Relaxed surfaces of TaTiVO6 (P42nm)

Miller indices refer to the conventional cell with roughly a = 4.6 Å, c = 9.1 Å. A slab's termination, or an adsorbate's site, needn't be the most stable one. Unless it was free, the lattice is the bulk crystal's, which may come from another functional.

A (110) slab with OH added as an adsorbate (1 H, 73 O, 12 Ta, 12 Ti and 12 V atoms, net moment 1 μB), relaxed in r2SCAN+U with the first 36 atoms held:
110
Lattice="9.048 0 0 0 13.1538 0 0 0 24.1236" pbc="T T F"
O 7.454 0.031 6.247
O 7.456 6.544 6.248
O 4.568 0.031 6.292
O 4.571 6.544 6.294
O 1.506 6.583 6.297
O 1.503 13.147 6.297
V 5.893 0.005 7.294
O 3.069 2.023 7.318
O 8.989 2.047 7.327
O 6.029 2.057 7.338
O 6.031 4.518 7.336
O 8.993 4.526 7.323
O 3.07 4.555 7.322
V 5.897 6.57 7.295
O 3.151 8.559 7.293
O 6.029 8.626 7.324
O 8.921 8.592 7.309
O 6.029 11.103 7.322
O 8.919 11.136 7.308
O 3.147 11.171 7.296
Ta 8.925 6.583 7.377
Ta 8.922 13.144 7.376
Ti 2.902 6.591 7.456
V 1.502 9.863 7.472
Ti 2.899 13.14 7.457
V 1.492 3.287 7.573
Ti 7.57 9.863 7.636
Ta 4.518 3.29 7.675
Ti 7.572 3.286 7.68
Ta 4.512 9.867 7.674
O 4.54 0.01 8.819
O 7.59 0.011 8.827
O 1.524 6.585 8.803
O 4.541 6.566 8.82
O 7.591 6.563 8.826
O 1.523 13.144 8.803
O 1.454 3.287 9.439
O 4.558 3.287 9.496
O 7.575 3.288 9.482
O 1.577 9.863 9.504
O 4.504 9.862 9.521
O 7.558 9.865 9.469
Ta 0.131 9.865 10.697
Ta 4.523 0.007 10.806
O 3.044 1.332 10.789
O 6.068 1.314 10.791
O 9.02 1.344 10.794
Ta 0.082 3.287 10.833
Ti 2.98 3.289 10.815
V 6.076 3.288 10.816
O 3.046 5.241 10.786
O 9.022 5.232 10.79
O 6.069 5.26 10.787
V 1.517 6.582 10.797
Ta 4.524 6.568 10.801
Ti 7.571 6.581 10.829
O 3.083 7.91 10.837
O 6.065 7.861 10.809
O 9.022 7.892 10.783
O 3.088 11.813 10.836
O 9.027 11.841 10.778
O 6.065 11.867 10.807
V 1.518 13.145 10.802
Ti 7.57 13.148 10.827
V 6.047 9.865 10.853
Ti 3.099 9.864 11.005
O 4.563 3.291 12.123
O 1.509 9.872 12.069
O 7.622 9.874 12.075
O 1.47 3.29 12.198
O 7.576 3.291 12.155
O 4.553 9.859 12.16
O 1.517 0.034 12.795
O 7.608 0.044 12.761
O 4.553 0.077 12.78
O 1.507 6.529 12.788
O 4.556 6.485 12.777
O 7.606 6.523 12.763
Ti 7.554 9.863 13.868
Ta 4.527 3.297 13.952
Ti 7.589 3.286 13.98
V 1.506 3.291 14.082
Ti 2.921 6.617 14.1
O 3.111 8.523 14.087
O 6.091 8.599 14.141
V 1.508 9.867 14.083
Ti 2.918 13.132 14.127
Ta 8.96 6.612 14.241
O 8.943 8.59 14.24
O 6.076 11.127 14.18
O 3.125 11.203 14.173
Ta 8.954 13.114 14.241
V 5.909 0.004 14.305
O 3.088 2.03 14.314
O 6.042 2.062 14.298
O 8.995 2.052 14.307
O 6.042 4.522 14.308
O 8.997 4.527 14.318
O 3.089 4.555 14.316
V 5.916 6.578 14.297
Ta 4.525 9.865 14.324
O 8.941 11.142 14.258
O 7.466 0.021 15.345
O 1.529 6.607 15.297
O 4.586 6.622 15.301
O 7.468 6.568 15.346
O 1.521 13.143 15.306
O 4.58 13.149 15.302
O 4.498 9.722 16.207
H 4.596 8.949 16.767

A (110) slab (72 O, 12 Ta, 12 Ti and 12 V atoms, net moment 2 μB), relaxed in r2SCAN+U with the first 36 atoms held:
108
Lattice="9.048 0 0 0 13.1538 0 0 0 24.1236" pbc="T T F"
O 7.454 0.031 6.247
O 7.456 6.544 6.248
O 4.568 0.031 6.292
O 4.571 6.544 6.294
O 1.506 6.583 6.297
O 1.503 13.147 6.297
V 5.893 0.005 7.294
O 3.069 2.023 7.318
O 8.989 2.047 7.327
O 6.029 2.057 7.338
O 6.031 4.518 7.336
O 8.993 4.526 7.323
O 3.07 4.555 7.322
V 5.897 6.57 7.295
O 3.151 8.559 7.293
O 6.029 8.626 7.324
O 8.921 8.592 7.309
O 6.029 11.103 7.322
O 8.919 11.136 7.308
O 3.147 11.171 7.296
Ta 8.925 6.583 7.377
Ta 8.922 13.144 7.376
Ti 2.902 6.591 7.456
V 1.502 9.863 7.472
Ti 2.899 13.14 7.457
V 1.492 3.287 7.573
Ti 7.57 9.863 7.636
Ta 4.518 3.29 7.675
Ti 7.572 3.286 7.68
Ta 4.512 9.867 7.674
O 4.54 0.01 8.819
O 7.59 0.011 8.827
O 1.524 6.585 8.803
O 4.541 6.566 8.82
O 7.591 6.563 8.826
O 1.523 13.144 8.803
O 1.445 3.288 9.443
O 4.555 3.287 9.495
O 7.566 3.29 9.478
O 1.444 9.864 9.454
O 4.56 9.864 9.505
O 7.571 9.867 9.475
Ti 7.566 0.003 10.817
O 3.05 1.324 10.807
O 6.059 1.302 10.814
O 9.002 1.329 10.807
Ti 2.968 3.29 10.824
V 6.074 3.289 10.806
O 3.054 5.249 10.808
O 9.007 5.25 10.806
O 6.058 5.274 10.815
V 1.51 6.576 10.81
Ta 4.511 6.579 10.806
Ti 7.565 6.573 10.819
O 3.057 7.904 10.816
O 6.059 7.876 10.803
O 9.006 7.9 10.817
Ta 0.093 9.863 10.761
Ti 2.969 9.867 10.809
V 6.073 9.865 10.805
O 3.062 11.823 10.816
O 9.012 11.834 10.817
O 6.06 11.854 10.802
V 1.51 13.152 10.81
Ta 4.512 13.152 10.807
Ta 0.107 3.287 10.872
O 4.564 3.287 12.12
O 7.568 3.29 12.144
O 4.562 9.864 12.123
O 7.557 9.868 12.143
O 1.456 3.289 12.193
O 1.449 9.864 12.181
O 1.516 0.005 12.819
O 1.513 6.571 12.819
O 4.538 6.582 12.798
O 7.587 6.583 12.785
O 7.59 13.142 12.786
O 4.541 13.152 12.797
Ta 4.515 3.289 13.948
Ta 4.514 9.868 13.942
Ti 7.568 9.861 13.943
Ti 7.567 3.286 13.973
V 1.489 9.866 14.049
Ti 2.904 0.021 14.162
Ta 8.932 0.013 14.25
V 1.502 3.289 14.198
Ti 2.902 6.558 14.164
Ta 8.93 6.561 14.25
O 3.151 1.978 14.335
O 6.032 2.048 14.305
O 8.915 2.013 14.326
O 6.031 4.528 14.307
O 3.149 4.6 14.332
O 8.912 4.562 14.33
V 5.891 6.581 14.329
O 3.066 8.6 14.3
O 6.027 8.634 14.281
O 8.98 8.621 14.287
O 3.074 11.138 14.292
O 6.027 11.095 14.284
O 8.987 11.104 14.295
V 5.894 13.149 14.33
O 1.504 0.003 15.326
O 1.501 6.574 15.327
O 4.563 6.614 15.328
O 4.567 13.118 15.328
O 7.449 6.615 15.367
O 7.453 13.115 15.368

A (110) slab with O added as an adsorbate (73 O, 12 Ta, 12 Ti and 12 V atoms, net moment 2 μB), relaxed in r2SCAN+U with the first 36 atoms held:
109
Lattice="9.048 0 0 0 13.1538 0 0 0 24.1236" pbc="T T F"
O 7.454 0.031 6.247
O 7.456 6.544 6.248
O 4.568 0.031 6.292
O 4.571 6.544 6.294
O 1.506 6.583 6.297
O 1.503 13.147 6.297
V 5.893 0.005 7.294
O 3.069 2.023 7.318
O 8.989 2.047 7.327
O 6.029 2.057 7.338
O 6.031 4.518 7.336
O 8.993 4.526 7.323
O 3.07 4.555 7.322
V 5.897 6.57 7.295
O 3.151 8.559 7.293
O 6.029 8.626 7.324
O 8.921 8.592 7.309
O 6.029 11.103 7.322
O 8.919 11.136 7.308
O 3.147 11.171 7.296
Ta 8.925 6.583 7.377
Ta 8.922 13.144 7.376
Ti 2.902 6.591 7.456
V 1.502 9.863 7.472
Ti 2.899 13.14 7.457
V 1.492 3.287 7.573
Ti 7.57 9.863 7.636
Ta 4.518 3.29 7.675
Ti 7.572 3.286 7.68
Ta 4.512 9.867 7.674
O 4.54 0.01 8.819
O 7.59 0.011 8.827
O 1.524 6.585 8.803
O 4.541 6.566 8.82
O 7.591 6.563 8.826
O 1.523 13.144 8.803
O 1.456 3.297 9.442
O 4.553 3.296 9.493
O 7.569 3.293 9.475
O 1.565 9.856 9.507
O 4.504 9.856 9.518
O 7.558 9.864 9.473
Ta 0.114 9.867 10.676
Ta 4.522 0.003 10.815
Ti 7.568 0.001 10.824
O 3.05 1.324 10.793
O 6.062 1.307 10.799
O 9.014 1.333 10.793
Ti 2.97 3.284 10.831
V 6.076 3.284 10.808
O 3.075 5.262 10.836
O 6.069 5.272 10.8
O 9.027 5.25 10.778
V 1.523 6.583 10.794
Ta 4.544 6.577 10.775
Ti 7.588 6.574 10.799
O 6.07 7.867 10.787
O 9.034 7.899 10.769
O 3.07 11.807 10.83
O 9.027 11.83 10.784
O 6.068 11.863 10.79
V 1.515 13.145 10.804
Ta 0.111 3.282 10.874
O 3.089 7.901 10.867
V 6.045 9.871 10.867
Ti 3.147 9.876 11.014
O 4.566 3.279 12.115
O 7.575 3.299 12.14
O 1.506 9.853 12.1
O 4.555 9.871 12.119
O 7.631 9.854 12.098
O 1.458 3.306 12.199
O 7.652 6.574 12.73
O 1.51 0.022 12.798
O 4.546 0.025 12.78
O 7.592 0.014 12.761
O 1.488 6.555 12.821
O 4.664 6.554 12.838
Ta 4.506 3.293 13.949
Ti 7.539 9.883 13.883
Ti 7.559 3.292 13.974
V 1.49 9.846 13.997
Ti 2.901 13.128 14.145
Ta 8.946 0.004 14.235
V 1.501 3.308 14.213
Ti 2.875 6.609 14.173
Ta 8.947 6.577 14.193
O 3.024 8.548 14.196
O 6.058 8.56 14.167
O 2.973 11.141 14.217
O 6.105 11.093 14.2
O 8.994 11.109 14.22
O 3.145 1.988 14.323
O 8.911 2.027 14.308
O 6.033 2.07 14.321
O 3.162 4.625 14.329
O 6.02 4.573 14.267
V 5.865 6.648 14.303
O 8.985 8.598 14.285
V 5.907 13.127 14.309
O 8.895 4.584 14.361
Ta 4.505 9.882 14.578
O 1.499 0.023 15.31
O 1.494 6.563 15.323
O 4.605 6.649 15.348
O 7.355 6.605 15.28
O 4.567 13.067 15.291
O 7.458 13.114 15.342
O 4.53 9.841 16.294

A (110) slab with O added as an adsorbate (73 O, 12 Ta, 12 Ti and 12 V atoms, net moment 2 μB), relaxed in r2SCAN+U with the first 36 atoms held:
109
Lattice="9.048 0 0 0 13.1538 0 0 0 24.1236" pbc="T T F"
O 7.454 0.031 6.247
O 7.456 6.544 6.248
O 4.568 0.031 6.292
O 4.571 6.544 6.294
O 1.506 6.583 6.297
O 1.503 13.147 6.297
V 5.893 0.005 7.294
O 3.069 2.023 7.318
O 8.989 2.047 7.327
O 6.029 2.057 7.338
O 6.031 4.518 7.336
O 8.993 4.526 7.323
O 3.07 4.555 7.322
V 5.897 6.57 7.295
O 3.151 8.559 7.293
O 6.029 8.626 7.324
O 8.921 8.592 7.309
O 6.029 11.103 7.322
O 8.919 11.136 7.308
O 3.147 11.171 7.296
Ta 8.925 6.583 7.377
Ta 8.922 13.144 7.376
Ti 2.902 6.591 7.456
V 1.502 9.863 7.472
Ti 2.899 13.14 7.457
V 1.492 3.287 7.573
Ti 7.57 9.863 7.636
Ta 4.518 3.29 7.675
Ti 7.572 3.286 7.68
Ta 4.512 9.867 7.674
O 4.54 0.01 8.819
O 7.59 0.011 8.827
O 1.524 6.585 8.803
O 4.541 6.566 8.82
O 7.591 6.563 8.826
O 1.523 13.144 8.803
O 1.459 3.288 9.443
O 4.556 3.288 9.495
O 7.578 3.29 9.481
O 1.55 9.865 9.502
O 4.51 9.865 9.518
O 7.559 9.865 9.475
Ta 0.112 9.863 10.679
Ta 4.523 0.004 10.804
O 3.053 1.329 10.793
O 6.066 1.311 10.8
O 9.015 1.338 10.796
Ti 2.978 3.291 10.828
V 6.081 3.289 10.806
O 3.056 5.246 10.795
O 9.018 5.24 10.796
O 6.067 5.265 10.801
V 1.52 6.584 10.8
Ta 4.523 6.578 10.804
Ti 7.572 6.574 10.821
O 3.074 7.917 10.828
O 6.07 7.862 10.799
O 9.023 7.897 10.789
O 3.079 11.811 10.83
O 9.025 11.834 10.789
O 6.07 11.868 10.799
V 1.519 13.144 10.8
Ti 7.571 13.15 10.82
Ta 0.112 3.286 10.858
V 6.048 9.866 10.865
Ti 3.154 9.868 11.01
O 4.575 3.287 12.126
O 1.512 9.865 12.095
O 4.557 9.863 12.12
O 7.623 9.866 12.099
O 1.47 3.287 12.203
O 7.575 3.289 12.152
O 1.521 0.014 12.795
O 4.551 0.044 12.784
O 7.607 0.027 12.769
O 4.55 6.536 12.784
O 7.606 6.548 12.769
O 1.521 6.563 12.795
Ti 7.528 9.866 13.885
Ta 4.535 3.287 13.952
Ti 7.584 3.29 13.967
V 1.509 9.865 13.986
Ti 2.933 6.646 14.132
Ti 2.931 13.084 14.134
V 1.518 3.288 14.166
Ta 8.977 6.612 14.228
O 3.019 8.575 14.198
O 6.113 8.607 14.206
O 9.017 8.612 14.235
O 6.112 11.123 14.206
O 9.018 11.118 14.236
O 3.02 11.155 14.198
Ta 8.975 13.121 14.227
O 3.084 2.032 14.287
O 9.007 2.05 14.279
O 6.05 2.052 14.293
O 3.084 4.544 14.285
O 6.05 4.524 14.293
O 9.007 4.525 14.281
V 5.93 6.595 14.301
V 5.929 13.135 14.301
Ta 4.546 9.865 14.587
O 1.527 0.024 15.303
O 7.483 0 15.334
O 1.527 6.552 15.303
O 4.581 6.614 15.284
O 7.484 6.576 15.334
O 4.58 13.115 15.285
O 4.531 9.864 16.302

A (110) slab with O added as an adsorbate (73 O, 12 Ta, 12 Ti and 12 V atoms, net moment 2 μB), relaxed in r2SCAN+U with the first 36 atoms held:
109
Lattice="9.048 0 0 0 13.1538 0 0 0 24.1236" pbc="T T F"
O 7.454 0.031 6.247
O 7.456 6.544 6.248
O 4.568 0.031 6.292
O 4.571 6.544 6.294
O 1.506 6.583 6.297
O 1.503 13.147 6.297
V 5.893 0.005 7.294
O 3.069 2.023 7.318
O 8.989 2.047 7.327
O 6.029 2.057 7.338
O 6.031 4.518 7.336
O 8.993 4.526 7.323
O 3.07 4.555 7.322
V 5.897 6.57 7.295
O 3.151 8.559 7.293
O 6.029 8.626 7.324
O 8.921 8.592 7.309
O 6.029 11.103 7.322
O 8.919 11.136 7.308
O 3.147 11.171 7.296
Ta 8.925 6.583 7.377
Ta 8.922 13.144 7.376
Ti 2.902 6.591 7.456
V 1.502 9.863 7.472
Ti 2.899 13.14 7.457
V 1.492 3.287 7.573
Ti 7.57 9.863 7.636
Ta 4.518 3.29 7.675
Ti 7.572 3.286 7.68
Ta 4.512 9.867 7.674
O 4.54 0.01 8.819
O 7.59 0.011 8.827
O 1.524 6.585 8.803
O 4.541 6.566 8.82
O 7.591 6.563 8.826
O 1.523 13.144 8.803
O 1.455 3.288 9.441
O 4.559 3.288 9.496
O 7.574 3.289 9.484
O 1.552 9.865 9.503
O 4.508 9.864 9.517
O 7.557 9.865 9.474
Ta 0.111 9.864 10.682
Ta 4.521 0.003 10.809
O 3.05 1.331 10.793
O 6.066 1.312 10.801
O 9.022 1.343 10.797
Ta 0.084 3.287 10.834
Ti 2.983 3.29 10.819
V 6.074 3.289 10.819
O 3.052 5.242 10.793
O 9.025 5.234 10.797
O 6.066 5.264 10.801
V 1.519 6.584 10.802
Ta 4.521 6.574 10.809
Ti 7.568 6.583 10.83
O 3.074 7.915 10.828
O 6.071 7.859 10.799
O 9.024 7.896 10.787
O 3.078 11.813 10.829
O 9.026 11.835 10.786
O 6.071 11.87 10.798
V 1.519 13.144 10.803
Ti 7.567 13.147 10.83
V 6.045 9.866 10.866
Ti 3.15 9.866 11.006
O 4.564 3.288 12.127
O 1.512 9.865 12.093
O 4.556 9.863 12.113
O 7.626 9.866 12.097
O 1.471 3.288 12.198
O 7.575 3.289 12.153
O 1.522 0.02 12.796
O 4.55 0.043 12.782
O 7.612 0.03 12.764
O 4.549 6.534 12.782
O 7.611 6.543 12.764
O 1.521 6.555 12.796
Ti 7.528 9.865 13.886
Ta 4.526 3.289 13.958
Ti 7.583 3.287 13.977
V 1.509 9.864 13.988
V 1.515 3.287 14.083
Ti 2.928 6.639 14.137
Ti 2.925 13.09 14.138
Ta 8.974 6.605 14.238
O 3.02 8.573 14.197
O 6.112 8.606 14.203
O 9.016 8.612 14.232
O 6.111 11.124 14.202
O 9.017 11.117 14.235
O 3.019 11.156 14.198
Ta 8.972 13.124 14.239
O 3.094 2.021 14.308
O 8.995 2.046 14.295
O 6.046 2.052 14.298
O 6.046 4.522 14.301
O 8.998 4.528 14.298
O 3.094 4.556 14.305
V 5.924 6.594 14.307
V 5.922 13.135 14.307
Ta 4.544 9.864 14.588
O 1.523 0.014 15.308
O 1.524 6.562 15.307
O 4.578 6.62 15.289
O 7.481 6.58 15.337
O 4.578 13.108 15.291
O 7.48 13.149 15.338
O 4.532 9.862 16.303

A (110) slab (72 O, 12 Ta, 12 Ti and 12 V atoms, net moment 2 μB), relaxed in r2SCAN+U with the first 36 atoms held:
108
Lattice="9.048 0 0 0 13.1538 0 0 0 24.1236" pbc="T T F"
O 7.454 0.031 6.247
O 7.456 6.544 6.248
O 4.568 0.031 6.292
O 4.571 6.544 6.294
O 1.506 6.583 6.297
O 1.503 13.147 6.297
V 5.893 0.005 7.294
O 3.069 2.023 7.318
O 8.989 2.047 7.327
O 6.029 2.057 7.338
O 6.031 4.518 7.336
O 8.993 4.526 7.323
O 3.07 4.555 7.322
V 5.897 6.57 7.295
O 3.151 8.559 7.293
O 6.029 8.626 7.324
O 8.921 8.592 7.309
O 6.029 11.103 7.322
O 8.919 11.136 7.308
O 3.147 11.171 7.296
Ta 8.925 6.583 7.377
Ta 8.922 13.144 7.376
Ti 2.902 6.591 7.456
V 1.502 9.863 7.472
Ti 2.899 13.14 7.457
V 1.492 3.287 7.573
Ti 7.57 9.863 7.636
Ta 4.518 3.29 7.675
Ti 7.572 3.286 7.68
Ta 4.512 9.867 7.674
O 4.54 0.01 8.819
O 7.59 0.011 8.827
O 1.524 6.585 8.803
O 4.541 6.566 8.82
O 7.591 6.563 8.826
O 1.523 13.144 8.803
O 1.453 3.288 9.441
O 7.611 9.865 9.448
O 4.551 3.289 9.497
O 7.573 3.288 9.485
O 1.524 9.865 9.527
O 4.484 9.866 9.504
Ta 4.526 0.001 10.809
Ti 7.548 0 10.818
O 3.041 1.335 10.81
O 6.056 1.332 10.808
O 9.027 1.346 10.809
Ta 0.08 3.287 10.832
Ti 2.974 3.29 10.82
V 6.068 3.288 10.818
O 3.038 5.243 10.809
O 6.057 5.245 10.809
O 9.025 5.229 10.811
V 1.515 6.579 10.811
Ta 4.526 6.579 10.808
Ti 7.548 6.573 10.82
O 6.076 7.799 10.822
O 3.083 7.919 10.812
O 9.02 7.888 10.812
Ta 0.022 9.864 10.806
Ti 2.939 9.866 10.8
V 6.078 9.865 10.814
O 3.082 11.813 10.812
O 9.018 11.84 10.813
O 6.077 11.931 10.822
V 1.514 13.15 10.811
O 4.554 3.291 12.132
O 1.528 9.865 12.083
O 4.477 9.866 12.114
O 1.465 3.288 12.206
O 7.569 3.286 12.159
O 7.617 9.864 12.182
O 4.533 0.03 12.804
O 7.603 0.038 12.791
O 4.53 6.542 12.805
O 7.601 6.541 12.791
O 1.521 6.578 12.821
O 1.521 13.152 12.821
Ta 4.508 9.866 13.937
Ta 4.516 3.29 13.956
Ti 7.574 3.288 13.975
Ti 7.568 9.863 13.988
V 1.495 3.287 14.083
V 1.503 9.866 14.131
Ti 2.906 6.599 14.166
Ti 2.904 13.134 14.165
V 5.891 0.005 14.333
O 3.08 2.021 14.315
O 6.029 2.059 14.3
O 8.988 2.052 14.319
O 6.033 4.516 14.301
O 8.982 4.527 14.312
O 3.073 4.551 14.322
V 5.893 6.571 14.333
Ta 8.934 6.595 14.254
O 3.143 8.554 14.328
O 6.026 8.62 14.283
O 8.931 8.588 14.32
O 6.027 11.108 14.286
O 8.928 11.143 14.322
O 3.141 11.175 14.327
Ta 8.932 13.133 14.255
O 1.507 0.006 15.33
O 4.568 0.025 15.336
O 4.569 6.548 15.335
O 1.507 6.57 15.33
O 7.452 0.027 15.372
O 7.453 6.552 15.371

A (110) slab with O2H added as an adsorbate (1 H, 74 O, 12 Ta, 12 Ti and 12 V atoms, net moment 3 μB), relaxed in r2SCAN+U with the first 36 atoms held:
111
Lattice="9.048 0 0 0 13.1538 0 0 0 24.1236" pbc="T T F"
O 7.454 0.031 6.247
O 7.456 6.544 6.248
O 4.568 0.031 6.292
O 4.571 6.544 6.294
O 1.506 6.583 6.297
O 1.503 13.147 6.297
V 5.893 0.005 7.294
O 3.069 2.023 7.318
O 8.989 2.047 7.327
O 6.029 2.057 7.338
O 6.031 4.518 7.336
O 8.993 4.526 7.323
O 3.07 4.555 7.322
V 5.897 6.57 7.295
O 3.151 8.559 7.293
O 6.029 8.626 7.324
O 8.921 8.592 7.309
O 6.029 11.103 7.322
O 8.919 11.136 7.308
O 3.147 11.171 7.296
Ta 8.925 6.583 7.377
Ta 8.922 13.144 7.376
Ti 2.902 6.591 7.456
V 1.502 9.863 7.472
Ti 2.899 13.14 7.457
V 1.492 3.287 7.573
Ti 7.57 9.863 7.636
Ta 4.518 3.29 7.675
Ti 7.572 3.286 7.68
Ta 4.512 9.867 7.674
O 4.54 0.01 8.819
O 7.59 0.011 8.827
O 1.524 6.585 8.803
O 4.541 6.566 8.82
O 7.591 6.563 8.826
O 1.523 13.144 8.803
O 1.451 3.284 9.44
O 4.559 3.288 9.493
O 7.571 3.288 9.475
O 1.591 9.863 9.514
O 4.517 9.862 9.53
O 7.553 9.859 9.472
Ta 0.108 9.863 10.659
Ta 4.526 0.008 10.809
Ti 7.574 0 10.826
O 3.053 1.32 10.789
O 6.072 1.301 10.797
O 9.009 1.327 10.795
Ti 2.974 3.291 10.821
V 6.082 3.285 10.806
O 9.015 5.245 10.785
O 3.049 5.257 10.782
O 6.07 5.272 10.793
V 1.522 6.583 10.798
Ta 4.53 6.572 10.801
Ti 7.582 6.559 10.823
O 3.088 7.929 10.837
O 6.063 7.874 10.811
O 9.031 7.898 10.781
O 3.08 11.802 10.828
O 9.038 11.826 10.771
O 6.065 11.85 10.795
V 1.519 13.146 10.801
Ta 0.113 3.282 10.874
V 6.047 9.865 10.879
Ti 3.124 9.871 10.98
O 4.571 3.29 12.113
O 7.578 3.289 12.142
O 1.506 9.848 12.08
O 7.636 9.883 12.077
O 1.466 3.292 12.19
O 4.53 9.887 12.202
O 1.512 0.038 12.786
O 4.57 0.034 12.774
O 1.52 6.534 12.795
O 4.545 6.506 12.779
O 7.61 6.537 12.766
O 7.6 13.143 12.766
Ta 4.527 3.28 13.947
Ti 7.577 9.818 13.868
Ti 7.584 3.274 13.977
O 6.103 8.582 14.038
V 1.51 9.871 13.97
Ti 2.917 6.557 14.11
O 3.028 11.162 14.061
Ti 2.916 13.139 14.111
V 1.52 3.279 14.199
Ta 8.957 6.549 14.249
O 3.055 8.559 14.167
O 9.019 8.604 14.216
O 6.09 11.077 14.241
O 9.018 11.097 14.219
Ta 8.957 13.141 14.239
O 3.172 1.968 14.319
O 6.047 2.041 14.308
O 8.929 2.002 14.317
O 6.05 4.526 14.309
O 3.174 4.595 14.349
O 8.928 4.552 14.345
V 5.921 6.579 14.271
Ta 4.536 9.867 14.334
V 5.918 13.135 14.312
O 1.528 6.576 15.307
O 7.464 6.638 15.344
O 4.601 6.693 15.306
O 1.527 13.135 15.299
O 4.578 13.073 15.287
O 7.473 13.097 15.35
O 3.993 10.251 16.198
O 4.978 9.192 16.356
H 4.472 8.354 16.457

A (110) slab with O2H added as an adsorbate (1 H, 74 O, 12 Ta, 12 Ti and 12 V atoms, net moment 1.6 μB), relaxed in r2SCAN+U with the first 36 atoms held:
111
Lattice="9.048 0 0 0 13.1538 0 0 0 24.1236" pbc="T T F"
O 7.454 0.031 6.247
O 7.456 6.544 6.248
O 4.568 0.031 6.292
O 4.571 6.544 6.294
O 1.506 6.583 6.297
O 1.503 13.147 6.297
V 5.893 0.005 7.294
O 3.069 2.023 7.318
O 8.989 2.047 7.327
O 6.029 2.057 7.338
O 6.031 4.518 7.336
O 8.993 4.526 7.323
O 3.07 4.555 7.322
V 5.897 6.57 7.295
O 3.151 8.559 7.293
O 6.029 8.626 7.324
O 8.921 8.592 7.309
O 6.029 11.103 7.322
O 8.919 11.136 7.308
O 3.147 11.171 7.296
Ta 8.925 6.583 7.377
Ta 8.922 13.144 7.376
Ti 2.902 6.591 7.456
V 1.502 9.863 7.472
Ti 2.899 13.14 7.457
V 1.492 3.287 7.573
Ti 7.57 9.863 7.636
Ta 4.518 3.29 7.675
Ti 7.572 3.286 7.68
Ta 4.512 9.867 7.674
O 4.54 0.01 8.819
O 7.59 0.011 8.827
O 1.524 6.585 8.803
O 4.541 6.566 8.82
O 7.591 6.563 8.826
O 1.523 13.144 8.803
O 1.453 3.287 9.44
O 4.56 3.287 9.494
O 7.575 3.287 9.479
O 1.58 9.861 9.526
O 4.498 9.861 9.518
O 7.558 9.864 9.47
Ta 0.106 9.864 10.72
Ta 4.524 0.008 10.807
O 3.048 1.327 10.786
O 6.073 1.31 10.79
O 9.011 1.338 10.792
Ti 2.979 3.29 10.816
V 6.083 3.287 10.812
O 3.052 5.246 10.783
O 9.014 5.237 10.782
O 6.076 5.265 10.785
V 1.514 6.577 10.793
Ta 4.529 6.568 10.797
Ti 7.573 6.572 10.83
O 3.081 7.912 10.841
O 6.065 7.866 10.805
O 9.023 7.894 10.784
V 6.051 9.867 10.843
O 3.085 11.808 10.838
O 9.027 11.835 10.778
O 6.064 11.861 10.799
V 1.515 13.147 10.802
Ti 7.569 13.151 10.828
Ta 0.095 3.284 10.85
Ti 3.053 9.864 10.967
O 4.573 3.289 12.116
O 1.492 9.871 12.085
O 4.559 9.868 12.134
O 7.615 9.872 12.104
O 1.469 3.29 12.197
O 7.583 3.297 12.156
O 7.607 0.01 12.766
O 1.507 0.055 12.785
O 4.576 0.08 12.773
O 1.492 6.484 12.778
O 4.583 6.48 12.771
O 7.612 6.548 12.773
Ta 4.534 3.291 13.947
O 3.104 8.503 13.892
Ti 7.593 9.867 13.906
Ti 7.594 3.29 13.988
Ti 2.937 6.594 14.049
O 3.124 11.216 14.027
V 1.516 3.284 14.115
V 1.578 9.856 14.125
Ti 2.932 13.134 14.11
Ta 8.968 6.597 14.245
O 6.085 8.613 14.224
O 8.967 8.594 14.244
Ta 4.525 9.852 14.18
O 6.069 11.107 14.245
Ta 8.97 13.127 14.236
O 3.123 2.015 14.311
O 8.973 2.034 14.311
O 6.054 2.058 14.303
O 6.049 4.522 14.317
O 8.988 4.54 14.341
O 3.118 4.566 14.306
V 5.921 6.574 14.322
O 8.991 11.123 14.255
V 5.922 13.152 14.316
O 4.568 6.631 15.286
O 1.562 6.673 15.288
O 1.539 13.132 15.294
O 4.581 13.123 15.295
O 7.479 13.147 15.346
O 7.478 6.575 15.355
O 3.903 9.679 16.068
O 2.455 9.598 16.173
H 2.349 8.66 16.411
